Relaxed structures: P63/mmc Mg(0001) on Pnma NiGe(001)

10 cells of Mg(0001) on 5 of NiGe(001), with [14-50] along [120]; the film is strained by +4.4% and +2.0% in the plane and −1.5% along its normal. The learned potential PET-MAD placed the film on the substrate, for up to three pairs of terminations. DFT then relaxed up to 6 Å on each side of the interface, with the rest of the substrate held and the rest of the film rigid, and the same atoms of each slab alone.

The interface (Ge40Mg50Ni40), relaxed in r2SCAN+rVV10:
130
Lattice="-6.8514 5.3152 0 -3.4257 -10.6304 0 0 0 35.84" pbc="T T F"
Ge -9.416 -3.696 6.702
Ge -5.99 -3.696 6.702
Ge -2.564 -3.696 6.702
Ge -5.99 1.619 6.702
Ge -2.564 1.619 6.702
Ni -7.705 -5.191 7.253
Ni -4.279 -5.191 7.253
Ni -7.705 0.124 7.253
Ni -4.279 0.124 7.253
Ni -0.854 0.124 7.253
Ni -4.279 -7.92 7.832
Ni -7.705 -2.604 7.832
Ni -4.279 -2.604 7.832
Ni -0.854 -2.604 7.832
Ni -4.279 2.711 7.832
Ge -5.992 -6.343 8.355
Ge -2.566 -6.343 8.355
Ge -5.992 -1.028 8.355
Ge -2.566 -1.028 8.355
Ge -5.992 4.287 8.355
Ge -4.279 -9.579 9.461
Ge -7.705 -4.264 9.461
Ge -4.279 -4.264 9.461
Ge -7.705 1.052 9.461
Ge -4.279 1.052 9.461
Ni -5.994 -7.984 10.031
Ni -9.419 -2.668 10.031
Ni -5.994 -2.668 10.031
Ni -2.568 -2.668 10.031
Ni -5.994 2.647 10.031
Ni -9.418 -5.35 10.68
Ni -5.992 -5.35 10.68
Ni -2.567 -5.35 10.68
Ni -5.992 -0.034 10.68
Ni -2.567 -0.034 10.68
Ge -7.707 -6.953 11.313
Ge -4.281 -6.953 11.313
Ge -7.707 -1.638 11.313
Ge -4.281 -1.638 11.313
Ge -0.856 -1.638 11.313
Ge -9.417 -3.679 12.292
Ge -5.987 -3.665 12.297
Ge -2.565 -3.685 12.301
Ge -5.983 1.628 12.302
Ge -2.558 1.633 12.299
Ni -7.688 -5.279 12.929
Ni -7.703 0.021 12.948
Ni -4.275 0.023 12.948
Ni -0.846 0.02 12.933
Ni -4.293 -5.28 12.952
Ni -7.716 -2.608 13.547
Ni -4.271 -7.944 13.566
Ni -4.269 -2.631 13.568
Ni -7.7 2.674 13.562
Ni -4.261 2.67 13.563
Ge -5.994 -6.335 14.224
Ge -2.584 -6.33 14.229
Ge -5.984 -1.033 14.233
Ge -2.562 -1.039 14.215
Ge -5.967 4.28 14.193
Ge -4.233 -9.665 15.171
Ge -4.324 -4.267 15.242
Ge -7.729 -4.204 15.194
Ge -7.723 1.007 15.196
Ge -4.267 1.05 15.233
Ni -5.881 -8.038 15.797
Ni -6.042 2.585 15.777
Ni -2.674 -7.994 15.856
Ni -5.996 -2.671 15.887
Ni -2.553 -2.693 15.856
Ni -9.294 -5.364 16.475
Ni -6.132 -5.324 16.496
Ni -2.579 -5.307 16.485
Ni -5.992 -0.03 16.499
Ni -2.564 -0.035 16.462
Ge -7.692 -7.042 16.988
Ge -0.795 -1.508 17.031
Ge -4.35 -6.746 17.097
Ge -7.765 -1.54 17.071
Ge -4.257 -1.533 17.095
Mg -4.242 -9.322 17.988
Mg -7.678 1.285 18.144
Mg -7.756 -3.978 18.226
Mg -4.356 -4.027 18.163
Mg -4.23 1.168 18.268
Mg -6.133 -6.562 19.131
Mg -2.688 -6.464 19.126
Mg -2.395 -1.389 19.105
Mg -6.021 -1.344 19.11
Mg -5.917 4.102 19.088
Mg -4.343 -9.335 21.225
Mg -2.614 -4.004 21.222
Mg -4.025 2.424 21.421
Mg -8.06 -5.127 21.476
Mg -5.64 -3.167 21.455
Mg -6.476 0.398 21.464
Mg -3.542 -0.727 21.639
Mg -7.238 3.463 21.628
Mg -4.771 -6.212 21.668
Mg -8.565 -2.024 21.657
Mg -3.803 -7.581 24.118
Mg -6.886 -6.518 24.118
Mg -9.969 -5.455 24.118
Mg -4.488 -4.392 24.118
Mg -7.571 -3.329 24.118
Mg -2.09 -2.266 24.118
Mg -5.173 -1.203 24.118
Mg -8.256 -0.14 24.118
Mg -2.775 0.923 24.118
Mg -5.858 1.987 24.118
Mg -4.362 -9.359 26.694
Mg -5.047 -6.17 26.694
Mg -8.13 -5.107 26.694
Mg -2.649 -4.044 26.694
Mg -5.732 -2.981 26.694
Mg -8.815 -1.918 26.694
Mg -3.334 -0.855 26.694
Mg -6.417 0.208 26.694
Mg -4.019 2.334 26.694
Mg -7.103 3.397 26.694
Mg -3.804 -7.58 29.271
Mg -6.887 -6.516 29.271
Mg -9.971 -5.454 29.271
Mg -4.489 -4.39 29.271
Mg -7.573 -3.327 29.271
Mg -2.091 -2.264 29.271
Mg -5.175 -1.201 29.271
Mg -8.258 -0.138 29.271
Mg -2.777 0.925 29.271
Mg -5.86 1.988 29.271

The strained slab of P63/mmc Mg(0001) alone (Mg50), relaxed in r2SCAN+rVV10:
50
Lattice="-6.8514 5.3152 0 -3.4257 -10.6304 0 0 0 24" pbc="T T F"
Mg -3.794 -7.582 6.812
Mg -6.877 -6.519 6.811
Mg -9.961 -5.456 6.812
Mg -4.479 -4.393 6.811
Mg -7.562 -3.33 6.812
Mg -2.081 -2.267 6.811
Mg -5.164 -1.204 6.812
Mg -8.247 -0.141 6.811
Mg -2.766 0.922 6.811
Mg -5.849 1.985 6.812
Mg -4.342 -9.375 9.429
Mg -5.027 -6.186 9.429
Mg -8.111 -5.123 9.428
Mg -2.629 -4.061 9.429
Mg -5.712 -2.997 9.429
Mg -8.795 -1.934 9.429
Mg -3.314 -0.871 9.428
Mg -6.398 0.192 9.428
Mg -4 2.318 9.428
Mg -7.083 3.381 9.429
Mg -3.796 -7.582 11.985
Mg -6.879 -6.519 11.985
Mg -9.962 -5.456 11.985
Mg -4.481 -4.393 11.985
Mg -7.564 -3.33 11.985
Mg -2.083 -2.267 11.985
Mg -5.166 -1.204 11.985
Mg -8.249 -0.141 11.985
Mg -2.768 0.922 11.985
Mg -5.851 1.985 11.985
Mg -4.355 -9.361 14.561
Mg -5.04 -6.171 14.561
Mg -8.123 -5.108 14.561
Mg -2.642 -4.045 14.561
Mg -5.725 -2.982 14.561
Mg -8.808 -1.919 14.561
Mg -3.327 -0.856 14.561
Mg -6.41 0.207 14.561
Mg -4.012 2.333 14.561
Mg -7.095 3.396 14.561
Mg -3.797 -7.581 17.138
Mg -6.88 -6.518 17.138
Mg -9.963 -5.455 17.138
Mg -4.482 -4.392 17.138
Mg -7.565 -3.329 17.138
Mg -2.084 -2.266 17.138
Mg -5.167 -1.203 17.138
Mg -8.25 -0.14 17.138
Mg -2.769 0.923 17.138
Mg -5.852 1.987 17.138
